Relaxed crystal structures

RuTa4N3 (P-6m2), relaxed in r2SCAN:
{"group": "P-6m2", "cell": {"a": 2.923, "c": 13.027}, "sites": [["Ta", "2h", "1/3", "2/3", 0.1111], ["Ta", "2h", "1/3", "2/3", 0.3335], ["Ru", "1b", 0, 0, 0.5], ["N", "1a", 0, 0, 0], ["N", "2g", 0, 0, 0.2194]]}

Ta4ReN3 (P-6m2), relaxed in r2SCAN:
{"group": "P-6m2", "cell": {"a": 2.938, "c": 13.058}, "sites": [["Ta", "2h", "1/3", "2/3", 0.1106], ["Ta", "2h", "1/3", "2/3", 0.3326], ["Re", "1b", 0, 0, 0.5], ["N", "1a", 0, 0, 0], ["N", "2g", 0, 0, 0.218]]}

Ta4ReN3 (Amm2), relaxed in r2SCAN:
{"group": "Amm2", "cell": {"a": 13.112, "b": 3.005, "c": 4.958}, "sites": [["Ta", "4c", 0.1102, 0, 0.3333], ["Ta", "4c", 0.3308, 0, 0.3295], ["Re", "2b", 0.5, 0, 0.8307], ["N", "2a", 0, 0, -0.0018], ["N", "4c", 0.2189, 0, -0.0017]]}

Ta4CN3 (P63/mmc), relaxed in r2SCAN:
{"group": "P6_3/mmc", "cell": {"a": 2.969, "c": 22.721}, "sites": [["Ta", "4f", "1/3", "2/3", 0.0591], ["Ta", "4f", "1/3", "2/3", 0.1867], ["C", "2a", 0, 0, 0], ["N", "2b", 0, 0, 0.25], ["N", "4e", 0, 0, 0.1249]]}

Ta4CN3 (Fmm2), relaxed in r2SCAN:
{"group": "Fmm2", "cell": {"a": 5.922, "b": 5.746, "c": 10.27}, "sites": [["Ta", "8c", 0, 0.2486, 0.1667], ["Ta", "8b", 0.25, 0.25, 0.4179], ["C", "4a", 0, 0, 0.0022], ["N", "4a", 0, 0, 0.5006], ["N", "8d", 0.247, 0, 0.2503]]}

Ta4CN3 (C2), relaxed in r2SCAN:
{"group": "C2", "cell": {"a": 6.467, "b": 5.126, "c": 5.932, "beta": 117.32}, "sites": [["Ta", "4c", 0.2499, 0.3341, 0.1247], ["Ta", "4c", 0.2514, 0.3333, 0.6264], ["C", "2a", 0, -0.0017, 0], ["N", "2b", 0, -0.0027, 0.5], ["N", "4c", 0.0004, 0.5018, 0.2524]]}

Ta4CN3 (Fdd2), relaxed in r2SCAN:
{"group": "Fdd2", "cell": {"a": 5.93, "b": 11.493, "c": 10.256}, "sites": [["Ta", "16b", 0.0005, 0.1251, 0.1667], ["Ta", "16b", -0.0012, 0.1256, 0.6673], ["C", "8a", 0, 0, -0.0007], ["N", "8a", 0, 0, 0.499], ["N", "16b", 0.2498, -0.0003, 0.2511]]}

TiTa4N3 (R-3m), relaxed in r2SCAN:
{"group": "R-3m", "cell": {"a": 3.051, "c": 36.892}, "sites": [["Ta", "6c", 0, 0, 0.1325], ["Ta", "6c", 0, 0, 0.2661], ["Ti", "3a", 0, 0, 0], ["N", "3b", 0, 0, 0.5], ["N", "6c", 0, 0, 0.3665]]}

Ta4CN3 (R3m), relaxed in r2SCAN:
{"group": "R3m", "cell": {"a": 2.988, "c": 33.797}, "sites": [["Ta", "3a", 0, 0, 0.3728], ["Ta", "3a", 0, 0, 0.4588], ["Ta", "3a", 0, 0, 0.5438], ["Ta", "3a", 0, 0, 0.6288], ["C", "3a", 0, 0, 0.0012], ["N", "3a", 0, 0, 0.0846], ["N", "3a", 0, 0, 0.1683], ["N", "3a", 0, 0, 0.2524]]}

Ta4CN3 (P63/mmc), relaxed in r2SCAN:
{"group": "P6_3/mmc", "cell": {"a": 2.966, "c": 45.719}, "sites": [["Ta", "4f", "1/3", "2/3", 0.0294], ["Ta", "4f", "1/3", "2/3", 0.0928], ["Ta", "4f", "1/3", "2/3", 0.1558], ["Ta", "4f", "1/3", "2/3", 0.2191], ["C", "2a", 0, 0, 0], ["C", "2b", 0, 0, 0.25], ["N", "4e", 0, 0, 0.062], ["N", "4e", 0, 0, 0.1241], ["N", "4e", 0, 0, 0.1864]]}

Ta4CN3 (P63/mmc), relaxed in PBEsol:
{"group": "P6_3/mmc", "cell": {"a": 2.956, "c": 22.611}, "sites": [["Ta", "4f", "1/3", "2/3", 0.0592], ["Ta", "4f", "1/3", "2/3", 0.1866], ["C", "2a", 0, 0, 0], ["N", "2b", 0, 0, 0.25], ["N", "4e", 0, 0, 0.1249]]}

AlTi4N3 (P63/mmc), relaxed in PBEsol:
{"group": "P6_3/mmc", "cell": {"a": 2.963, "c": 23.262}, "sites": [["Ti", "4e", 0, 0, 0.154], ["Ti", "4f", "1/3", "2/3", 0.0538], ["Al", "2c", "1/3", "2/3", 0.25], ["N", "2a", 0, 0, 0], ["N", "4f", "1/3", "2/3", 0.6055]]}
